Relaxed point defects in Bi25GaO39 (P1)

Each is one defect in a periodic cell, named by the atoms that it adds and removes. Nearby atoms may have rearranged, and its site needn't be the most stable one. Unless it was free, the lattice is the bulk crystal's, which may come from another functional.

One O vacancy (Bi50Ga2O77, charge +2), loosely relaxed in r2SCAN:
129
Lattice="5.8834 8.3751 -0.0435 -0.0551 -0.1113 14.4032 11.8738 -8.4219 0.0035" pbc="T T T"
Bi 13.831 -5.395 0.049
Bi 8.892 -0.07 -0.021
Bi 5.89 8.301 -0.036
Bi 10.854 3.16 0.095
Bi 13.828 -1.262 0.182
Bi 4.923 -1.355 0.303
O 11.726 -5.672 0.489
O 8.725 2.557 0.495
Ga 7.979 -3.37 1.338
O 14.143 -3.337 1.35
O 6.21 1.729 1.335
O 15.052 1.796 1.311
Ga 4.262 5.046 1.268
O 10.435 5.025 1.312
O 7.47 -1.566 1.409
O 16.533 -1.579 1.358
O 9.855 -3.475 1.462
O 13.303 -0.678 2.121
O 4.339 -0.636 2.196
Bi 10.748 -5.428 2.318
Bi 13.134 1.519 2.418
Bi 4.319 1.636 2.441
Bi 7.861 2.734 2.374
Bi 10.861 -1.465 2.671
Bi 2.064 -1.304 2.846
O 7.25 -4.216 2.855
O 4.472 4.157 2.874
O 11.716 -7.554 3.074
O 8.597 0.845 3.064
O 13.423 -5.426 3.2
O 10.293 2.913 3.191
Bi 5.103 -3.471 3.451
Bi 14.025 -3.456 3.591
Bi 7.265 -0.714 3.631
Bi 16.232 -0.65 3.598
O 11.842 -2.906 3.838
O 11.561 0.224 4.018
O 14.505 1.449 4.01
O 5.667 1.478 4.04
O 8.765 5.539 3.96
O 9.151 -1.757 4.133
O 2.675 0.285 4.12
O 6.184 6.694 4.21
Bi 10.182 1.558 4.828
Bi 1.222 1.661 4.795
Bi 8.842 -3.874 4.869
Bi 5.933 4.579 4.883
O 7.181 -3.025 5.818
O 7.242 0.127 5.821
O 16.111 0.132 5.798
O 12.037 2.336 5.774
O 3.153 2.367 5.805
O 4.21 5.367 5.806
O 13.162 -4.027 6.005
Bi 13.817 0.919 5.99
Bi 4.931 0.973 6.026
O 10.152 4.333 6.021
Bi 11.957 -2.304 6.316
Bi 3.13 -2.284 6.353
O 10.198 -3.389 6.597
O 7.222 5.06 6.678
O 8.716 -5.665 6.801
O 5.741 2.737 6.816
Bi 2.987 4.008 7.23
Bi 11.866 3.988 7.207
Bi 16.568 -1.213 7.344
Bi 7.703 -1.197 7.376
Bi 10.8 -5.719 7.494
Bi 7.833 2.67 7.464
O 5.695 -1.768 7.745
O 14.556 -1.779 7.705
Bi 10.846 0.527 8.305
Bi 1.956 0.576 8.31
O 13.352 -5.81 8.528
O 11.984 -2.419 8.539
O 7.557 0.736 8.539
O 16.394 0.72 8.526
O 10.379 2.564 8.53
O 9.047 5.934 8.556
O 12.883 0.71 8.674
O 3.997 0.753 8.687
O 10.274 -4.98 9.377
O 7.333 3.408 9.354
Bi 7.114 5.555 9.63
Bi 4.893 -1.523 9.702
Bi 13.747 -1.529 9.659
Bi 10.093 -2.835 9.754
Bi 13.714 2.643 9.903
Bi 4.836 2.656 9.908
O 5.61 -3.534 10.244
O 14.479 -3.54 10.21
O 1.358 -0.066 10.203
O 10.251 -0.104 10.204
O 7.282 -1.386 10.393
O 16.137 -1.403 10.372
Bi 10.859 -7.813 10.784
Bi 7.86 0.584 10.767
Bi 10.13 3.402 10.849
Bi 13.121 -4.965 10.9
O 5.721 1.223 11.144
O 14.602 1.212 11.14
O 8.512 5.52 11.213
O 8.622 -4.074 11.326
O 11.532 -2.914 11.271
O 12.02 2.333 11.341
O 5.673 4.346 11.264
O 3.167 2.388 11.354
Bi 11.744 0.259 12.047
Bi 2.912 0.294 12.069
Bi 4.255 5.561 12.199
Bi 7.234 -2.826 12.281
O 6.103 6.584 12.908
O 13.207 -4.116 13.003
O 9.11 -1.879 12.997
O 10.113 1.117 13.01
O 1.26 1.191 13.007
O 10.142 4.3 12.956
O 7.152 0.149 13.191
O 16.009 0.174 13.215
Bi 7.835 5.122 13.183
Bi 10.813 -3.347 13.322
Bi 8.877 -6.355 13.53
Bi 5.909 2.006 13.506
O 4.216 0.827 13.889
O 13.092 0.791 13.88
O 2.778 -1.5 14.026
O 11.68 -1.605 14.115
O 4.519 4.049 14.109
O 7.33 -4.309 14.178

One Ga vacancy (Bi50GaO78, charge -3), loosely relaxed in r2SCAN:
129
Lattice="5.8834 8.3751 -0.0435 -0.0551 -0.1113 14.4032 11.8738 -8.4219 0.0035" pbc="T T T"
Bi 8.922 0.004 -0.014
Bi 13.982 -5.267 0.096
Bi 17.712 -0.05 0.061
Bi 10.945 3.144 0.111
Bi 13.991 -1.37 0.33
Bi 5.029 -1.328 0.269
O 11.703 -5.81 0.477
O 8.825 2.547 0.478
O 13.678 -3.363 1.332
O 4.758 -3.345 1.328
Ga 8.043 -3.322 1.333
O 16.099 -1.041 1.306
O 6.133 2.001 1.332
O 7.462 5.025 1.308
O 9.106 -6.435 1.367
O 9.918 -3.405 1.439
O 7.509 -1.526 1.38
O 4.464 -0.687 2.17
O 13.261 -0.639 2.157
Bi 7.821 3.075 2.239
Bi 10.813 -5.41 2.306
Bi 13.121 1.555 2.42
Bi 4.238 1.624 2.486
Bi 7.89 6.867 2.588
Bi 10.866 -1.442 2.735
O 7.33 -4.158 2.858
O 11.621 -7.538 3.11
O 8.708 0.828 3.06
O 13.283 -5.446 3.219
O 10.46 2.965 3.161
O 4.155 3.837 3.296
Bi 5.193 -3.4 3.432
Bi 14.121 -3.524 3.463
Bi 16.133 -0.687 3.472
Bi 7.298 -0.596 3.606
O 8.82 5.53 3.911
O 6.079 6.53 3.935
O 11.734 -2.888 3.97
O 14.475 1.471 4.023
O 11.543 0.238 4.096
O 2.693 0.302 4.059
O 5.621 1.398 4.057
O 9.128 -1.757 4.162
Bi 10.111 1.615 4.747
Bi 1.197 1.557 4.773
Bi 5.772 4.473 4.769
Bi 8.868 -3.842 4.873
O 7.187 -3.046 5.845
O 7.245 0.125 5.84
O 16.084 0.132 5.849
O 12.02 2.324 5.824
O 4.209 5.337 5.883
O 13.138 -4.056 6.047
Bi 4.874 0.902 6.037
Bi 13.808 0.918 6.002
O 3.08 2.257 5.972
O 10.146 4.352 6.012
Bi 8.933 6.071 6.223
Bi 11.973 -2.304 6.252
O 10.188 -3.339 6.622
O 7.212 4.971 6.607
O 8.717 -5.68 6.84
O 5.705 2.672 6.81
Bi 11.837 3.974 7.217
Bi 2.938 3.984 7.273
Bi 7.698 -1.196 7.397
Bi 16.555 -1.224 7.365
Bi 7.8 2.671 7.433
Bi 10.811 -5.732 7.493
O 14.543 -1.773 7.739
O 5.689 -1.748 7.751
Bi 1.931 0.531 8.307
Bi 10.833 0.524 8.301
O 11.988 -2.416 8.542
O 7.546 0.73 8.548
O 16.431 0.735 8.529
O 10.359 2.56 8.529
O 9.006 5.984 8.506
O 13.305 -5.858 8.563
O 3.981 0.704 8.668
O 12.868 0.722 8.695
O 7.329 3.392 9.336
O 10.303 -4.967 9.371
Bi 10.125 -2.817 9.73
Bi 13.746 -1.566 9.704
Bi 4.828 -1.54 9.692
Bi 7.129 5.543 9.715
Bi 4.829 2.637 9.873
Bi 13.684 2.658 9.914
O 14.438 -3.588 10.208
O 5.578 -3.542 10.215
O 1.346 -0.149 10.2
O 10.255 -0.128 10.198
O 16.092 -1.394 10.332
O 7.282 -1.375 10.408
Bi 16.724 0.538 10.759
Bi 7.857 0.593 10.798
Bi 13.097 -5.028 10.928
Bi 10.102 3.438 10.937
O 5.722 1.23 11.125
O 14.606 1.228 11.122
O 3.119 2.284 11.208
O 5.609 4.323 11.226
O 8.571 5.452 11.218
O 8.623 -4.066 11.316
O 11.538 -2.907 11.264
O 12.048 2.363 11.363
Bi 2.904 0.237 12.104
Bi 11.849 0.247 12.126
Bi 7.269 -2.799 12.288
Bi 4.218 5.434 12.335
O 13.21 -4.119 12.987
O 9.124 -1.858 12.996
O 10.178 1.133 12.999
O 1.308 1.197 13.014
O 10.267 4.308 12.984
O 6.042 6.452 13.122
O 7.196 0.193 13.182
O 16.067 0.247 13.16
Bi 10.868 -3.268 13.355
Bi 7.802 5.096 13.438
Bi 8.926 -6.294 13.549
Bi 5.819 2.147 13.518
O 4.161 3.712 13.722
O 4.273 0.773 13.853
O 13.146 0.849 13.877
O 2.861 -1.485 14.002
O 11.72 -1.482 14.004
O 7.404 -4.272 14.178

One Ga vacancy (Bi50GaO78, charge -2, atomic moments summing to 0.9 μB), loosely relaxed in r2SCAN:
129
Lattice="5.8834 8.3751 -0.0435 -0.0551 -0.1113 14.4032 11.8738 -8.4219 0.0035" pbc="T T T"
Bi 13.921 -5.246 0.042
Bi 8.92 0.016 0.016
Bi 17.676 -0.116 0.084
Bi 10.945 3.137 0.112
Bi 5.023 -1.351 0.273
Bi 13.984 -1.365 0.303
O 11.777 -5.783 0.515
O 8.82 2.536 0.474
O 4.743 -3.36 1.335
O 13.674 -3.387 1.316
Ga 8.048 -3.337 1.329
O 16.07 -1.085 1.303
O 6.147 1.97 1.334
O 7.456 5.028 1.3
O 9.155 -6.449 1.358
O 9.926 -3.415 1.424
O 7.495 -1.546 1.37
O 13.261 -0.657 2.146
O 4.435 -0.698 2.163
Bi 7.83 3.065 2.237
Bi 10.821 -5.385 2.341
Bi 13.146 1.557 2.415
Bi 4.225 1.632 2.481
Bi 7.917 6.876 2.574
Bi 10.873 -1.434 2.73
O 7.341 -4.185 2.853
O 11.613 -7.533 3.089
O 8.708 0.827 3.061
O 13.283 -5.456 3.209
O 10.453 2.959 3.156
O 4.173 3.83 3.282
Bi 5.2 -3.41 3.437
Bi 14.119 -3.542 3.459
Bi 16.133 -0.676 3.496
Bi 7.294 -0.594 3.613
O 8.825 5.525 3.903
O 6.084 6.542 3.934
O 11.742 -2.887 3.959
O 2.703 0.317 4.038
O 5.616 1.382 4.039
O 14.497 1.449 4.017
O 11.558 0.246 4.078
O 9.132 -1.756 4.16
Bi 10.115 1.606 4.743
Bi 1.201 1.544 4.766
Bi 5.791 4.478 4.756
Bi 8.875 -3.836 4.876
O 7.247 0.127 5.834
O 16.1 0.129 5.843
O 12.03 2.329 5.813
O 7.197 -3.042 5.852
O 4.21 5.341 5.857
O 13.164 -4.048 6.02
Bi 4.876 0.912 6.032
Bi 13.803 0.921 6.002
O 3.078 2.253 5.971
O 10.153 4.353 6.005
Bi 11.977 -2.309 6.241
Bi 8.937 6.065 6.22
O 10.206 -3.357 6.621
O 7.215 4.975 6.603
O 8.725 -5.685 6.838
O 5.703 2.687 6.791
Bi 11.84 3.975 7.216
Bi 16.572 -1.232 7.346
Bi 2.96 3.989 7.257
Bi 7.697 -1.194 7.391
Bi 7.795 2.689 7.434
Bi 10.81 -5.749 7.501
O 14.566 -1.775 7.742
O 5.691 -1.754 7.754
Bi 1.932 0.543 8.334
Bi 10.828 0.537 8.297
O 12 -2.424 8.535
O 16.435 0.711 8.546
O 10.353 2.567 8.528
O 9.002 5.994 8.51
O 13.315 -5.842 8.576
O 7.531 0.735 8.55
O 3.984 0.709 8.675
O 12.866 0.723 8.684
O 7.312 3.404 9.338
O 10.305 -4.972 9.375
Bi 10.12 -2.815 9.706
Bi 4.827 -1.532 9.69
Bi 13.729 -1.543 9.684
Bi 7.138 5.553 9.724
Bi 4.826 2.635 9.887
Bi 13.68 2.659 9.914
O 14.448 -3.562 10.221
O 5.578 -3.53 10.235
O 1.351 -0.133 10.233
O 10.243 -0.123 10.189
O 7.274 -1.367 10.43
O 16.094 -1.399 10.424
Bi 7.871 0.602 10.776
Bi 16.725 0.555 10.782
Bi 13.097 -5.014 10.888
Bi 10.104 3.441 10.943
O 14.608 1.231 11.124
O 11.523 -2.88 11.249
O 5.728 1.247 11.154
O 3.113 2.302 11.222
O 5.592 4.322 11.248
O 8.567 5.45 11.229
O 8.62 -4.053 11.31
O 12.051 2.366 11.372
Bi 11.837 0.243 12.125
Bi 2.92 0.25 12.126
Bi 7.245 -2.801 12.273
Bi 4.193 5.476 12.265
O 13.2 -4.077 12.962
O 9.089 -1.83 12.996
O 10.17 1.128 13.009
O 10.26 4.304 12.993
O 1.351 1.237 13.085
O 6.016 6.428 13.134
O 7.181 0.248 13.222
O 16.076 0.256 13.162
Bi 10.83 -3.231 13.329
Bi 7.803 5.072 13.445
Bi 8.905 -6.281 13.545
Bi 5.831 2.099 13.53
O 4.094 3.611 13.766
O 4.285 0.744 13.874
O 13.149 0.845 13.878
O 2.847 -1.495 13.994
O 11.703 -1.467 13.996
O 7.413 -4.307 14.179

One Bi vacancy (Bi49Ga2O78, charge -3), loosely relaxed in r2SCAN:
129
Lattice="5.8834 8.3751 -0.0435 -0.0551 -0.1113 14.4032 11.8738 -8.4219 0.0035" pbc="T T T"
Bi 8.91 -0.036 0.007
Bi 5.895 8.339 0.024
Bi 13.857 -5.277 0.11
Bi 10.896 3.172 0.119
Bi 4.915 -1.359 0.231
Bi 13.867 -1.441 0.271
O 11.712 -5.788 0.479
O 8.745 2.632 0.456
Ga 7.991 -3.355 1.303
O 13.493 -3.391 1.344
O 6.179 1.813 1.322
O 15.057 1.79 1.328
Ga 4.98 5.01 1.291
O 10.48 5.029 1.323
O 9.865 -3.477 1.44
O 16.34 -1.609 1.375
O 7.507 -1.545 1.366
O 6.852 4.905 1.402
O 4.443 -0.677 2.162
O 13.339 -0.7 2.159
Bi 10.772 -5.444 2.303
Bi 7.768 2.957 2.268
Bi 13.144 1.493 2.395
Bi 4.285 1.52 2.466
Bi 10.803 -1.491 2.706
Bi 7.868 6.904 2.696
O 7.268 -4.219 2.809
O 4.277 4.184 2.829
O 8.653 0.839 3.04
O 11.638 -7.564 3.081
O 13.411 -5.483 3.233
O 10.426 2.928 3.174
Bi 5.166 -3.446 3.448
Bi 14.036 -3.485 3.452
Bi 16.179 -0.682 3.607
Bi 7.254 -0.604 3.609
O 11.75 -2.9 3.926
O 8.79 5.5 3.932
O 2.654 0.235 4.04
O 11.525 0.208 4.03
O 5.642 1.427 4.044
O 14.474 1.457 4.024
O 9.121 -1.759 4.14
O 6.152 6.631 4.12
Bi 10.11 1.563 4.746
Bi 1.245 1.563 4.812
Bi 8.905 -3.898 4.908
Bi 5.857 4.509 4.909
O 7.205 -3.062 5.805
O 7.251 0.11 5.823
O 16.131 0.092 5.805
O 11.986 2.305 5.827
O 4.207 5.391 5.831
O 3.093 2.3 5.919
O 13.15 -3.993 5.972
Bi 13.816 0.987 6.038
O 10.153 4.398 6.049
Bi 11.98 -2.252 6.232
Bi 4.874 0.94 6.2
Bi 3.093 -2.231 6.351
O 10.198 -3.281 6.599
O 7.211 5.065 6.6
O 5.795 2.749 6.738
O 8.729 -5.593 6.766
Bi 11.864 3.988 7.229
Bi 16.595 -1.256 7.339
Bi 7.764 -1.241 7.318
Bi 2.813 3.934 7.346
Bi 7.881 2.712 7.477
Bi 10.977 -5.751 7.562
O 5.762 -1.817 7.718
O 14.574 -1.76 7.743
Bi 10.843 0.559 8.301
O 13.054 -5.441 8.502
O 11.957 -2.279 8.514
O 4.643 0.715 8.512
O 7.845 0.716 8.493
O 16.476 0.71 8.531
O 10.38 2.605 8.536
O 9.038 6.009 8.537
O 12.892 0.766 8.679
O 7.272 3.356 9.348
O 10.264 -4.944 9.361
Bi 4.872 -1.317 9.588
Bi 10.105 -2.79 9.704
Bi 13.747 -1.5 9.685
Bi 7.101 5.693 9.733
Bi 4.887 2.559 9.771
Bi 13.723 2.665 9.946
O 14.447 -3.521 10.233
O 10.288 -0.092 10.207
O 5.651 -3.446 10.292
O 16.088 -1.402 10.39
O 7.316 -1.31 10.384
O 1.136 -0.473 10.54
Bi 7.949 0.647 10.736
Bi 11.016 -7.882 10.758
Bi 13.1 -5.023 10.76
Bi 10.141 3.539 10.896
O 5.793 1.256 11.135
O 3.065 2.205 11.109
O 11.525 -2.879 11.233
O 14.582 1.235 11.193
O 8.636 -4.013 11.323
O 5.646 4.37 11.283
O 8.506 5.453 11.267
O 12.03 2.387 11.376
Bi 2.755 0.172 11.962
Bi 11.819 0.301 12.097
Bi 7.223 -2.765 12.232
Bi 4.21 5.527 12.229
O 13.203 -4.109 12.984
O 9.119 -1.834 13.006
O 10.157 1.136 13.036
O 10.222 4.341 12.995
O 1.246 1.11 13.061
O 6.03 6.464 13.125
O 7.183 0.203 13.205
O 16.043 0.162 13.226
Bi 10.84 -3.307 13.283
Bi 7.763 5.047 13.32
Bi 8.925 -6.386 13.501
Bi 5.861 1.981 13.477
O 4.237 0.739 13.873
O 13.132 0.8 13.899
O 11.707 -1.549 14.036
O 7.319 -4.278 14.15
O 2.753 -1.551 14.068
O 4.306 4.054 14.151

One Bi vacancy (Bi49Ga2O78, charge -2, atomic moments summing to 0.9 μB), loosely relaxed in r2SCAN:
129
Lattice="5.8834 8.3751 -0.0435 -0.0551 -0.1113 14.4032 11.8738 -8.4219 0.0035" pbc="T T T"
Bi 8.931 -0.044 0.017
Bi 5.895 8.308 -0.015
Bi 13.863 -5.277 0.101
Bi 10.896 3.17 0.138
Bi 4.915 -1.354 0.239
Bi 13.871 -1.44 0.278
O 11.721 -5.824 0.47
O 8.747 2.612 0.459
Ga 8.002 -3.355 1.319
O 13.483 -3.394 1.345
O 16.346 -1.61 1.339
O 15.064 1.781 1.326
O 6.858 4.906 1.346
Ga 4.983 5.006 1.276
O 10.457 5.028 1.324
O 9.875 -3.47 1.439
O 7.506 -1.546 1.368
O 6.181 1.797 1.352
O 4.419 -0.68 2.164
O 13.341 -0.696 2.16
Bi 10.785 -5.455 2.297
Bi 7.781 2.953 2.276
Bi 13.144 1.503 2.394
Bi 4.26 1.523 2.473
Bi 10.816 -1.501 2.714
Bi 7.869 6.917 2.699
O 7.263 -4.222 2.812
O 4.283 4.178 2.811
O 8.637 0.857 3.039
O 11.642 -7.563 3.067
O 13.416 -5.485 3.231
O 10.408 2.936 3.18
Bi 5.158 -3.441 3.445
Bi 14.04 -3.488 3.45
Bi 16.174 -0.673 3.594
Bi 7.271 -0.62 3.603
O 11.765 -2.901 3.944
O 8.79 5.513 3.936
O 2.66 0.239 4.039
O 11.529 0.223 4.023
O 14.473 1.466 4.022
O 9.122 -1.758 4.137
O 5.601 1.438 4.064
O 6.147 6.645 4.118
Bi 10.108 1.561 4.749
Bi 1.244 1.568 4.803
Bi 8.906 -3.909 4.94
Bi 5.864 4.514 4.902
O 7.209 -3.059 5.839
O 7.261 0.118 5.817
O 16.115 0.089 5.786
O 11.976 2.313 5.841
O 4.21 5.38 5.835
O 3.099 2.309 5.88
O 13.148 -4.016 5.992
Bi 13.82 0.993 6.032
O 10.152 4.415 6.048
Bi 11.991 -2.26 6.245
Bi 4.872 0.958 6.162
Bi 3.088 -2.229 6.331
O 10.204 -3.278 6.612
O 7.213 5.069 6.603
O 5.789 2.771 6.688
O 8.736 -5.589 6.761
Bi 11.848 3.991 7.227
Bi 16.589 -1.271 7.306
Bi 7.772 -1.226 7.317
Bi 2.823 3.904 7.344
Bi 7.841 2.699 7.483
Bi 10.991 -5.767 7.577
O 5.75 -1.757 7.727
O 14.582 -1.776 7.741
Bi 10.833 0.569 8.292
O 13.076 -5.487 8.509
O 11.982 -2.323 8.522
O 7.778 0.715 8.518
O 16.442 0.696 8.528
O 4.597 0.895 8.519
O 10.351 2.605 8.549
O 9.044 6.033 8.544
O 12.878 0.764 8.691
O 7.141 3.344 9.333
O 10.289 -4.965 9.381
Bi 4.919 -1.38 9.635
Bi 10.119 -2.808 9.697
Bi 13.747 -1.497 9.668
Bi 7.145 5.793 9.708
Bi 4.955 2.6 9.882
Bi 13.745 2.664 9.936
O 14.449 -3.525 10.218
O 10.265 -0.107 10.194
O 5.587 -3.411 10.301
O 16.112 -1.421 10.396
O 7.301 -1.34 10.399
O 1.192 -0.431 10.485
Bi 11.003 -7.885 10.75
Bi 13.094 -5.019 10.762
Bi 7.973 0.601 10.753
Bi 10.121 3.523 10.927
O 11.535 -2.894 11.232
O 5.797 1.221 11.178
O 14.606 1.237 11.183
O 3.096 2.256 11.155
O 5.532 4.297 11.235
O 8.64 -4.023 11.318
O 8.499 5.442 11.262
O 12.041 2.411 11.369
Bi 2.786 0.192 11.974
Bi 11.836 0.309 12.099
Bi 4.148 5.525 12.224
Bi 7.246 -2.792 12.279
O 13.205 -4.096 12.988
O 9.124 -1.837 13.003
O 1.249 1.117 13.029
O 10.167 1.139 13.033
O 10.217 4.335 13.005
O 6.025 6.437 13.036
O 7.196 0.19 13.227
O 16.05 0.153 13.191
Bi 10.862 -3.306 13.289
Bi 7.767 5.049 13.344
Bi 8.942 -6.383 13.504
Bi 5.883 1.963 13.521
O 4.242 0.736 13.898
O 13.143 0.805 13.884
O 2.748 -1.538 14.048
O 11.715 -1.533 14.015
O 4.295 4.053 14.136
O 7.336 -4.289 14.163

One interstitial O atom (Bi50Ga2O79, charge -2), loosely relaxed in r2SCAN:
131
Lattice="5.8834 8.3751 -0.0435 -0.0551 -0.1113 14.4032 11.8738 -8.4219 0.0035" pbc="T T T"
Bi 0.042 -0.01 0.026
Bi 8.875 -0.025 0.033
Bi 13.891 -5.237 0.148
Bi 10.87 3.143 0.162
Bi 4.975 -1.408 0.292
Bi 13.87 -1.43 0.259
O 11.745 -5.796 0.465
O 8.723 2.598 0.47
Ga 7.978 -3.407 1.296
O 13.486 -3.377 1.341
O 7.427 -1.614 1.312
O 6.174 1.818 1.33
O 15.06 1.767 1.334
Ga 5.025 5.043 1.339
O 10.465 5.044 1.327
O 9.854 -3.499 1.366
O 16.376 -1.574 1.357
O 6.898 4.937 1.451
O 13.362 -0.72 2.159
O 4.463 -0.64 2.17
Bi 10.788 -5.459 2.287
Bi 7.831 2.882 2.334
Bi 4.255 1.545 2.423
Bi 13.1 1.465 2.431
Bi 10.817 -1.516 2.628
Bi 7.857 6.901 2.683
O 7.278 -4.258 2.815
O 4.289 4.227 2.862
O 8.602 0.757 2.977
O 11.641 -7.544 3.067
O 10.359 2.878 3.146
O 13.412 -5.458 3.18
Bi 5.12 -3.545 3.492
Bi 13.974 -3.446 3.48
Bi 7.23 -0.712 3.534
Bi 16.163 -0.651 3.577
O 11.716 -2.927 3.868
O 11.537 0.195 3.938
O 8.767 5.503 3.941
O 9.066 -1.874 3.969
O 2.672 0.261 4.032
O 5.604 1.495 4.027
O 14.429 1.451 4.051
O 6.136 6.641 4.106
Bi 8.838 -3.949 4.802
Bi 1.265 1.613 4.774
Bi 10.093 1.381 4.87
Bi 5.873 4.531 4.854
O 7.188 -3.094 5.747
O 7.206 0.093 5.74
O 16.126 0.108 5.798
O 3.15 2.341 5.83
O 4.21 5.37 5.812
O 11.937 2.228 5.935
O 13.113 -4.02 5.98
Bi 4.958 0.953 6.023
O 10.16 4.394 6.004
Bi 13.759 0.905 6.074
Bi 11.8 -2.162 6.239
Bi 3.105 -2.247 6.302
O 10.1 -0.406 6.524
O 10.177 -3.436 6.563
O 7.213 5.065 6.594
O 8.729 -5.687 6.806
O 5.797 2.711 6.775
Bi 7.909 -1.18 7.234
Bi 2.896 4.042 7.193
Bi 11.839 4.047 7.234
Bi 16.61 -1.218 7.333
Bi 10.827 -5.669 7.46
Bi 7.915 2.714 7.476
O 5.724 -1.804 7.713
O 14.608 -1.763 7.729
Bi 1.958 0.581 8.306
O 11.935 -2.243 8.526
Bi 10.879 0.647 8.452
O 7.754 0.726 8.505
O 16.51 0.723 8.516
O 8.991 6.009 8.534
O 13.34 -5.817 8.566
O 13.097 0.735 8.629
O 10.261 2.798 8.555
O 4 0.771 8.675
O 10.306 -4.943 9.346
O 7.29 3.431 9.339
Bi 4.93 -1.475 9.624
Bi 13.747 -1.462 9.638
Bi 10.089 -2.753 9.746
Bi 7.128 5.589 9.711
Bi 13.753 2.64 9.879
Bi 4.82 2.691 9.912
O 14.449 -3.517 10.21
O 1.381 -0.095 10.199
O 5.615 -3.478 10.328
O 16.164 -1.378 10.405
O 10.158 -0.261 10.374
O 7.271 -1.354 10.454
Bi 10.906 -7.79 10.774
Bi 7.92 0.596 10.76
Bi 13.112 -4.939 10.925
Bi 10.111 3.469 10.892
O 14.663 1.25 11.139
O 5.729 1.252 11.119
O 11.984 2.249 11.211
O 8.628 -4.039 11.34
O 11.517 -2.916 11.267
O 5.617 4.334 11.301
O 8.515 5.479 11.269
O 3.149 2.381 11.354
Bi 11.754 0.202 12.112
Bi 2.936 0.29 12.098
Bi 7.219 -2.815 12.277
Bi 4.242 5.585 12.251
O 13.244 -4.077 13.001
O 1.273 1.138 13.027
O 10.22 4.31 13.016
O 6.102 6.532 12.999
O 9.092 -1.866 13.056
O 10.162 1.119 13.088
O 7.163 0.223 13.213
O 16.058 0.174 13.203
Bi 10.783 -3.313 13.336
Bi 7.821 5.091 13.343
Bi 5.901 2.049 13.52
Bi 8.897 -6.381 13.561
O 4.229 0.84 13.881
O 13.133 0.758 13.881
O 11.691 -1.56 14.057
O 2.798 -1.501 14.069
O 7.323 -4.364 14.154
O 4.361 4.106 14.182

One interstitial O atom (Bi50Ga2O79, charge -1, atomic moments summing to 0.8 μB), loosely relaxed in r2SCAN:
131
Lattice="5.8834 8.3751 -0.0435 -0.0551 -0.1113 14.4032 11.8738 -8.4219 0.0035" pbc="T T T"
Bi 0.034 0.002 0.026
Bi 8.886 -0.014 0.019
Bi 13.887 -5.244 0.15
Bi 10.887 3.154 0.164
Bi 4.985 -1.391 0.29
Bi 13.892 -1.432 0.274
O 11.739 -5.788 0.459
O 8.737 2.608 0.461
Ga 7.994 -3.383 1.3
O 13.496 -3.37 1.339
O 7.449 -1.588 1.326
O 16.358 -1.581 1.35
O 6.175 1.832 1.333
O 15.061 1.786 1.318
Ga 5.022 5.041 1.336
O 10.483 5.049 1.319
O 9.869 -3.478 1.379
O 6.894 4.942 1.431
O 13.362 -0.702 2.16
O 4.47 -0.642 2.174
Bi 10.789 -5.447 2.285
Bi 7.828 2.905 2.315
Bi 4.252 1.541 2.428
Bi 13.112 1.489 2.412
Bi 10.836 -1.49 2.655
Bi 7.863 6.902 2.679
O 7.293 -4.228 2.822
O 4.293 4.224 2.86
O 11.643 -7.551 3.048
O 8.624 0.792 2.983
O 10.392 2.902 3.139
O 13.406 -5.458 3.174
Bi 5.141 -3.508 3.482
Bi 13.983 -3.452 3.477
Bi 7.258 -0.675 3.551
Bi 16.166 -0.656 3.565
O 11.731 -2.919 3.882
O 8.773 5.499 3.931
O 9.1 -1.821 4.036
O 11.553 0.219 3.961
O 2.672 0.26 4.026
O 5.602 1.491 4.033
O 14.46 1.469 4.022
O 6.134 6.633 4.098
Bi 8.855 -3.913 4.81
Bi 10.122 1.475 4.827
Bi 1.25 1.602 4.762
Bi 5.854 4.526 4.835
O 7.184 -3.081 5.749
O 7.208 0.115 5.767
O 16.111 0.105 5.79
O 3.135 2.33 5.82
O 11.989 2.299 5.829
O 4.193 5.36 5.804
O 13.115 -4.039 5.988
Bi 4.929 0.937 6.016
Bi 13.755 0.912 6.008
O 10.162 4.381 5.998
Bi 11.865 -2.219 6.269
Bi 8.971 6.102 6.256
O 10.185 -3.428 6.582
O 7.204 5.027 6.589
O 10.161 -0.306 6.688
O 8.715 -5.691 6.801
O 5.746 2.703 6.787
Bi 5.996 -4.327 7.222
Bi 2.907 4.012 7.197
Bi 7.836 -1.159 7.298
Bi 16.592 -1.228 7.324
Bi 10.804 -5.704 7.462
Bi 7.845 2.687 7.452
O 5.718 -1.795 7.714
O 14.594 -1.785 7.731
Bi 1.94 0.56 8.304
O 11.982 -2.372 8.534
O 7.621 0.725 8.521
Bi 10.885 0.658 8.47
O 16.455 0.704 8.514
O 10.279 2.699 8.525
O 8.997 5.963 8.531
O 13.334 -5.834 8.568
O 13.007 0.718 8.598
O 3.983 0.752 8.678
O 7.278 3.41 9.335
O 10.289 -4.973 9.354
Bi 4.903 -1.498 9.63
Bi 10.117 -2.793 9.713
Bi 13.756 -1.54 9.661
Bi 7.128 5.566 9.713
Bi 4.809 2.681 9.907
Bi 13.744 2.684 9.916
O 14.46 -3.554 10.215
O 1.369 -0.103 10.206
O 5.608 -3.501 10.305
O 10.186 -0.238 10.279
O 16.145 -1.399 10.41
O 7.261 -1.357 10.451
Bi 10.877 -7.806 10.77
Bi 7.852 0.611 10.764
Bi 13.11 -4.972 10.938
Bi 10.112 3.471 10.946
O 5.715 1.237 11.118
O 14.633 1.238 11.13
O 8.619 -4.054 11.336
O 11.526 -2.926 11.257
O 12.006 2.286 11.267
O 5.617 4.318 11.303
O 8.518 5.459 11.271
O 3.151 2.365 11.361
Bi 11.809 0.232 12.15
Bi 2.928 0.275 12.106
Bi 7.228 -2.805 12.28
Bi 4.246 5.569 12.261
O 13.251 -4.082 12.999
O 9.102 -1.853 13.029
O 1.27 1.141 13.03
O 10.243 4.318 13.011
O 6.101 6.529 13.005
O 10.171 1.128 13.066
O 7.164 0.231 13.209
O 16.05 0.184 13.202
Bi 10.802 -3.291 13.336
Bi 7.811 5.098 13.358
Bi 5.888 2.061 13.532
Bi 8.911 -6.356 13.556
O 4.228 0.835 13.888
O 13.132 0.794 13.881
O 11.709 -1.535 14.043
O 2.805 -1.5 14.074
O 7.337 -4.344 14.161
O 4.366 4.089 14.184
